Relaxed structures from a DFT study of gaseous LaCl2(NMe2); name: dichloro(dimethylamido)lanthanum

They can include metastable forms and fragments. An ion may have rearranged or come apart. Learned potentials proposed many of the starting structures.

The neutral form of LaCl2(NMe2) (2 C, 2 Cl, 6 H, 1 La and 1 N atoms, singlet), relaxed in ωB97X-D3(BJ):
12
pbc="F F F"
La -1.758 0.7 0.973
Cl -1.283 2.53 2.806
Cl -4.033 -0.494 0.405
C 0.139 -1.101 -1.107
N 0.048 -0.062 -0.103
C 1.335 0.523 0.222
H 0.782 -1.932 -0.78
H 0.552 -0.723 -2.054
H -0.853 -1.515 -1.32
H 1.222 1.305 0.987
H 1.812 0.99 -0.652
H 2.038 -0.222 0.623

The cation of LaCl2(NMe2) (2 C, 2 Cl, 6 H, 1 La and 1 N atoms, charge +1, doublet), relaxed in ωB97X-D3(BJ):
12
pbc="F F F"
La -1.688 1.816 0.367
Cl 0.089 3.087 1.642
Cl -3.102 0.322 1.838
C -0.37 -1.394 -0.293
N -0.062 0.012 -0.328
C 1.325 0.315 -0.563
H 0.268 -1.894 0.448
H -0.14 -1.848 -1.266
H -1.415 -1.564 -0.039
H 1.474 1.38 -0.744
H 1.722 -0.276 -1.396
H 1.899 0.044 0.334

The anion of LaCl2(NMe2) (2 C, 2 Cl, 6 H, 1 La and 1 N atoms, charge -1, doublet), relaxed in ωB97X-D3(BJ):
12
pbc="F F F"
La -1.878 1.06 0.598
Cl -1.322 2.301 2.918
Cl -3.796 -0.825 0.569
C 0.07 -1.031 -1.064
N 0.058 0.109 -0.184
C 1.384 0.524 0.192
H 0.565 -1.909 -0.609
H 0.593 -0.827 -2.015
H -0.954 -1.336 -1.314
H 1.341 1.377 0.88
H 1.993 0.835 -0.677
H 1.947 -0.277 0.705

The neutral form of LaCl(NMe2) (2 C, 1 Cl, 6 H, 1 La and 1 N atoms, doublet), relaxed in ωB97X-D3(BJ):
11
pbc="F F F"
La -1.099 -0.03 2.133
Cl -3.413 -1.217 2.061
C 1.23 0.66 0.33
N -0.057 0.021 0.168
C -0.309 -0.405 -1.19
H 2.07 -0.005 0.081
H 1.332 1.573 -0.276
H 1.39 0.973 1.381
H -1.293 -0.876 -1.259
H -0.29 0.441 -1.894
H 0.438 -1.135 -1.534

The cation of LaCl(NMe2) (2 C, 1 Cl, 6 H, 1 La and 1 N atoms, charge +1, singlet), relaxed in ωB97X-D3(BJ):
11
pbc="F F F"
La -1.015 -0.025 2.14
Cl -3.243 -1.149 1.748
C 1.244 0.674 0.33
N -0.049 0.016 0.218
C -0.372 -0.435 -1.131
H 2.073 0.01 0.06
H 1.305 1.577 -0.286
H 1.435 0.997 1.375
H -1.352 -0.915 -1.136
H -0.395 0.408 -1.829
H 0.37 -1.157 -1.489

The anion of LaCl(NMe2) (2 C, 1 Cl, 6 H, 1 La and 1 N atoms, charge -1, singlet), relaxed in ωB97X-D3(BJ):
11
pbc="F F F"
La -2.247 -0.538 1.104
Cl -2.303 0.676 3.469
C 0.816 0.724 0.368
N -0.259 -0.153 -0.055
C 0.088 -0.773 -1.319
H 1.768 0.179 0.503
H 1.009 1.529 -0.364
H 0.578 1.204 1.325
H -0.71 -1.443 -1.665
H 0.252 -0.027 -2.117
H 1.009 -1.379 -1.248
